Relaxed crystal structures

MnZr6I12 (R-3), relaxed in r2SCAN+rVV10:
{"group": "R-3", "cell": {"a": 14.801, "c": 10.111}, "sites": [["Mn", "3a", 0, 0, 0], ["Zr", "18f", 0.0429, 0.1495, 0.8595], ["I", "18f", 0.0223, 0.5863, 0.6647], ["I", "18f", 0.0517, 0.1787, 0.3296]]}

Zr6MnTe2 (P-62m), relaxed in r2SCAN+rVV10:
{"group": "P-62m", "cell": {"a": 7.727, "c": 3.726}, "sites": [["Zr", "3f", 0.2415, 0, 0], ["Zr", "3g", 0.5917, 0, 0.5], ["Mn", "1b", 0, 0, 0.5], ["Te", "2c", "1/3", "2/3", 0]]}

Rb4MnZr2Cl12 (R-3m), relaxed in r2SCAN+rVV10:
{"group": "R-3m", "cell": {"a": 7.193, "c": 34.708}, "sites": [["Rb", "6c", 0, 0, 0.1218], ["Rb", "6c", 0, 0, 0.2956], ["Mn", "3b", 0, 0, 0.5], ["Zr", "6c", 0, 0, 0.4152], ["Cl", "18h", 0.5025, 0.4975, 0.1254], ["Cl", "18h", 0.5, 0.5, 0.29]]}

Li4MnZr2I12 (P-31m), relaxed in r2SCAN+rVV10:
{"group": "P-31m", "cell": {"a": 7.33, "c": 13.12}, "sites": [["Mn", "1a", 0, 0, 0], ["Zr", "2e", 0, 0, 0.2568], ["Li", "2c", "1/3", "2/3", 0], ["Li", "2d", "1/3", "2/3", 0.5], ["I", "6k", 0.3308, 0, 0.1245], ["I", "6k", 0.6673, 0, 0.3708]]}

Li2MnZr2I12 (P312), relaxed in r2SCAN+rVV10:
{"group": "P312", "cell": {"a": 7.155, "c": 13.138}, "sites": [["Mn", "1c", "1/3", "2/3", 0], ["Zr", "2g", 0, 0, 0.2464], ["Li", "1d", "1/3", "2/3", 0.5], ["Li", "1f", "2/3", "1/3", 0.5], ["I", "6l", 0.3323, 1.002, 0.1237], ["I", "6l", 0.6724, 0.0014, 0.3707]]}

Li2MnZr2I12 (P-31m), relaxed in r2SCAN+rVV10:
{"group": "P-31m", "cell": {"a": 7.216, "c": 13.446}, "sites": [["Mn", "1a", 0, 0, 0], ["Zr", "2e", 0, 0, 0.2556], ["Li", "2d", "1/3", "2/3", 0.5], ["I", "6k", 0.3189, 0, 0.1283], ["I", "6k", 0.6699, 0, 0.3738]]}

Li2MnZr2Br12 (P-31m), relaxed in r2SCAN+rVV10:
{"group": "P-31m", "cell": {"a": 6.638, "c": 12.554}, "sites": [["Mn", "1a", 0, 0, 0], ["Zr", "2e", 0, 0, 0.2612], ["Li", "2d", "1/3", "2/3", 0.5], ["Br", "6k", 0.3144, 0, 0.1323], ["Br", "6k", 0.6689, 0, 0.3763]]}

Li4MnZr2Br12 (Cmmm), relaxed in r2SCAN+rVV10:
{"group": "Cmmm", "cell": {"a": 7.812, "b": 10.91, "c": 11.267}, "sites": [["Zr", "4k", 0, 0, 0.1389], ["Mn", "2d", 0, 0, 0.5], ["Li", "8m", 0.25, 0.25, 0.3276], ["Br", "4g", 0.2702, 0, 0], ["Br", "8o", 0.241, 0, 0.3284], ["Br", "8n", 0, 0.2412, 0.1666], ["Br", "4j", 0, 0.2443, 0.5]]}

Cs4MnZr2Cl12 (P3m1), relaxed in r2SCAN+rVV10:
{"group": "P3m1", "cell": {"a": 7.387, "c": 11.785}, "sites": [["Cs", "1a", 0, 0, 0.975], ["Cs", "1b", "1/3", "2/3", 0.2454], ["Cs", "1a", 0, 0, 0.512], ["Cs", "1c", "2/3", "1/3", 0.7535], ["Zr", "1c", "2/3", "1/3", 0.1238], ["Zr", "1c", "2/3", "1/3", 0.3754], ["Mn", "1b", "1/3", "2/3", 0.6748], ["Cl", "3d", 0.5037, 0.4963, 0.0117], ["Cl", "3d", 0.8341, 0.1659, 0.2521], ["Cl", "3d", 0.5006, 0.4994, 0.4899], ["Cl", "3d", 0.163, 0.837, 0.7407]]}

Li4MnZr2Cl12 (Cmmm), relaxed in r2SCAN+rVV10:
{"group": "Cmmm", "cell": {"a": 7.333, "b": 10.292, "c": 10.714}, "sites": [["Zr", "4k", 0, 0, 0.1414], ["Mn", "2d", 0, 0, 0.5], ["Li", "8m", 0.25, 0.25, 0.3292], ["Cl", "4g", 0.2686, 0, 0], ["Cl", "8o", 0.241, 0, 0.3293], ["Cl", "8n", 0, 0.2401, 0.1712], ["Cl", "4j", 0, 0.2428, 0.5]]}
